Relaxed structures from a DFT study of the gas-phase reaction Al(CH3CH(CH3)O)(CH3)2 + SiH(OSiH3)3 → Al(Si(OSiH3)3)(CH3)2 + CH3CH(CH3)OH; second reactant: a molecular model of a hydride, surface modeled: silica

They can include metastable forms and fragments. Learned potentials proposed many of the starting structures.

A free molecule (1 Al, 2 C, 15 H, 3 O and 4 Si atoms, singlet), relaxed in ωB97X-D3(BJ):
25
pbc="F F F"
Al 0.573 -1.483 -0.762
C 2.473 -1.612 -0.313
H 2.607 -2.245 0.583
H 2.914 -0.63 -0.071
H 3.074 -2.065 -1.119
C -0.357 -2.788 -1.879
H 0.282 -3.183 -2.687
H -1.273 -2.379 -2.336
H -0.669 -3.652 -1.265
Si 1.148 1.853 2.217
H 2.188 1.846 1.151
H 0.608 3.229 2.351
H 1.762 1.434 3.5
O -0.051 0.795 1.842
Si -0.662 0.279 0.401
O -2.269 0.091 0.643
Si -3.321 0.724 1.74
H -3.168 0.047 3.053
H -4.696 0.501 1.23
H -3.088 2.181 1.913
O -0.451 1.57 -0.654
Si 0.382 1.449 -2.047
H 1.627 2.249 -2.024
H -0.451 1.782 -3.224
H 0.816 0.007 -2.243

An intermediate (1 Al, 5 C, 23 H, 4 O and 4 Si atoms, singlet), relaxed in ωB97X-D3(BJ):
37
pbc="F F F"
Al 0.908 0.103 1.393
C 0.128 1.146 2.852
H -0.922 1.441 2.687
H 0.163 0.591 3.806
H 0.7 2.075 3.014
C 2.791 -0.366 1.246
H 2.98 -1.007 0.366
H 3.423 0.532 1.131
H 3.161 -0.913 2.13
C -2.418 -0.945 1.03
H -2.17 0.126 1.026
H -2.48 -1.288 -0.014
H -3.41 -1.065 1.494
C -1.39 -1.75 1.812
H -1.324 -1.371 2.842
C -1.674 -3.243 1.824
H -0.896 -3.783 2.382
H -2.647 -3.438 2.298
H -1.708 -3.638 0.795
O -0.05 -1.544 1.271
Si -1.364 0.967 -3.783
H -0.13 1.487 -4.425
H -2.267 2.109 -3.48
H -2.052 0.049 -4.728
O -1.037 0.18 -2.383
Si 0.228 -0.579 -1.589
H -0.031 -1.751 0.275
O 1.551 -0.1 -2.475
Si 2.843 0.894 -2.533
H 4.099 0.103 -2.479
H 2.816 1.681 -3.793
H 2.833 1.843 -1.385
O 0.345 0.762 -0.24
Si -0.152 2.328 -0.539
H 0.563 3.199 0.425
H -1.615 2.446 -0.333
H 0.208 2.718 -1.919
